Relaxed surfaces of Al4Sb2Te3 (Imm2)

Miller indices refer to the conventional cell with roughly a = 4.2 Å, b = 21.0 Å, c = 6.0 Å. A slab's termination, or an adsorbate's site, needn't be the most stable one. Unless it was free, the lattice is the bulk crystal's, which may come from another functional.

A (110) slab (12 Al, 6 Sb and 9 Te atoms), relaxed in r2SCAN+rVV10:
27
Lattice="6.1105 0 0 -3.0552 10.8713 0 0 0 26.0443" pbc="T T F"
Te 4.681 2.975 7.051
Sb -1.652 7.313 7.724
Al -0.409 5.04 8.096
Te 1.664 0.486 8.501
Al -0.299 9.152 9.01
Al 3.22 2.467 9.124
Sb 1.652 4.595 9.67
Al 3.151 6.769 9.993
Te 1.749 8.964 10.646
Te 4.8 1.971 11.251
Al 0.053 4.195 11.768
Sb -1.464 6.347 12.174
Al 0.119 8.426 12.726
Te -1.435 10.453 13.022
Al 3.174 1.609 13.319
Sb 1.591 3.689 13.871
Al 3.108 5.84 14.276
Te 1.745 8.064 14.793
Te 4.804 1.072 15.398
Al 0.096 3.266 16.052
Sb -1.404 5.44 16.374
Al 0.164 7.568 16.921
Al 2.756 0.884 17.035
Te -1.391 9.549 17.544
Al 2.646 4.995 17.948
Sb 1.404 2.723 18.32
Te 1.626 7.061 18.994

A (150) slab (16 Al, 8 Sb and 12 Te atoms), relaxed in r2SCAN+rVV10:
36
Lattice="6.1105 0 0 -3.0552 15.074 0 0 0 26.3621" pbc="T T F"
Sb 4.865 1.221 8.411
Sb 1.242 4.722 8.521
Te 1.629 10.803 8.515
Te -1.412 13.646 8.497
Al 2.986 2.891 8.611
Te 4.556 7.292 8.566
Al 2.865 8.887 9.548
Al 3.182 12.23 10.018
Al -0.047 2.959 10.096
Al 3.095 5.831 10.139
Al 0.052 15.061 10.071
Te 1.617 7.591 11.543
Te -1.39 10.471 11.482
Sb 1.57 1.535 11.684
Sb 1.593 13.597 11.662
Te 4.737 4.547 11.822
Al 3.145 9.078 13.128
Al 0.053 12.058 13.136
Al 3.145 2.978 13.234
Al -3.002 15.072 13.226
Te -1.373 7.509 14.54
Sb 1.57 10.522 14.678
Sb -1.462 13.533 14.7
Te 1.617 4.465 14.819
Te 4.72 1.585 14.88
Al 3.095 6.225 16.223
Al -0.047 9.097 16.266
Al 3.107 12.069 16.291
Al 0.127 14.9 16.344
Al 2.865 3.169 16.814
Te 1.629 1.253 17.847
Te 4.556 4.764 17.796
Sb 1.242 7.334 17.841
Al 2.986 9.165 17.751
Te 1.643 13.484 17.865
Sb -1.245 10.835 17.951

A (100) slab (20 Al, 10 Sb and 15 Te atoms), relaxed in r2SCAN+rVV10:
45
Lattice="6.1105 0 0 0 21.3206 0 0 0 22.8061" pbc="T T F"
Te 4.973 10.66 6.608
Sb 4.452 6.495 6.834
Sb 4.452 14.826 6.834
Te 4.656 2.128 7.03
Te 4.656 19.192 7.03
Al 5.707 4.326 7.646
Al 5.707 16.994 7.646
Al 5.835 8.523 7.695
Al 5.835 12.797 7.695
Te 1.603 0 9.165
Al 3.218 1.988 9.192
Al 3.158 6.396 9.18
Al 3.158 14.925 9.18
Al 3.218 19.332 9.192
Sb 1.659 4.212 9.26
Te 1.785 8.714 9.301
Te 1.785 12.607 9.301
Sb 1.659 17.108 9.26
Te 4.76 2.027 11.403
Al 0.072 4.251 11.403
Sb 4.655 6.458 11.403
Al 0.137 8.587 11.403
Te 4.707 10.66 11.403
Al 0.137 12.733 11.403
Sb 4.655 14.863 11.403
Al 0.072 17.069 11.403
Te 4.76 19.294 11.403
Sb 1.659 4.212 13.546
Te 1.785 8.714 13.505
Te 1.785 12.607 13.505
Sb 1.659 17.108 13.546
Te 1.603 0 13.641
Al 3.218 1.988 13.614
Al 3.158 6.396 13.626
Al 3.158 14.925 13.626
Al 3.218 19.332 13.614
Al 5.835 8.523 15.111
Al 5.835 12.797 15.111
Al 5.707 4.326 15.161
Al 5.707 16.994 15.161
Te 4.656 2.128 15.776
Te 4.656 19.192 15.776
Sb 4.452 6.495 15.972
Sb 4.452 14.826 15.972
Te 4.973 10.66 16.198

A (152) slab (20 Al, 10 Sb and 15 Te atoms), relaxed in r2SCAN+rVV10 with the first 9 atoms held:
45
Lattice="10.4896 0 0 3.4178 12.3364 0 0 0 23.0705" pbc="T T F"
Al 3.438 4.863 11.432
Sb 2.54 7.377 11.448
Al 10.382 7.429 11.436
Al 10.462 0.108 11.537
Te 9.556 2.497 11.464
Te 6.125 4.776 11.486
Al 6.87 9.925 11.453
Sb 9.518 9.941 11.504
Te 2.66 0.104 11.639
Te 9.365 2.265 6.576
Sb 9.581 10.21 6.842
Sb 2.719 0.364 6.929
Te 2.44 7.44 7.093
Te 6.145 4.928 7.16
Al 0.209 0.388 7.677
Al 10.528 7.963 7.744
Al 7.092 10.376 7.652
Al 7.211 2.727 7.828
Al 3.314 8.614 9.225
Al 10.314 11.146 9.242
Al 3.388 1.348 9.339
Te 2.555 3.769 9.285
Te 9.574 6.046 9.284
Al 6.889 6.145 9.313
Sb 5.975 8.642 9.265
Sb 12.974 11.14 9.415
Te 6.1 1.304 9.706
Sb 9.526 6.038 13.516
Te 2.701 3.493 13.635
Al 10.487 3.528 13.637
Sb 6.022 8.654 13.607
Al 6.861 6.137 13.69
Al 3.344 8.659 13.686
Al 10.533 11.226 13.654
Te 5.872 1.136 13.828
Te 13.176 11.246 13.846
Al 7.312 2.767 15.117
Al 3.724 5.307 15.215
Al 10.768 7.607 15.186
Al 7.046 10.268 15.441
Te 9.742 2.509 15.881
Te 9.698 9.898 15.867
Sb 6.206 5.013 15.994
Sb 2.711 7.581 16.083
Te 5.848 12.068 16.441
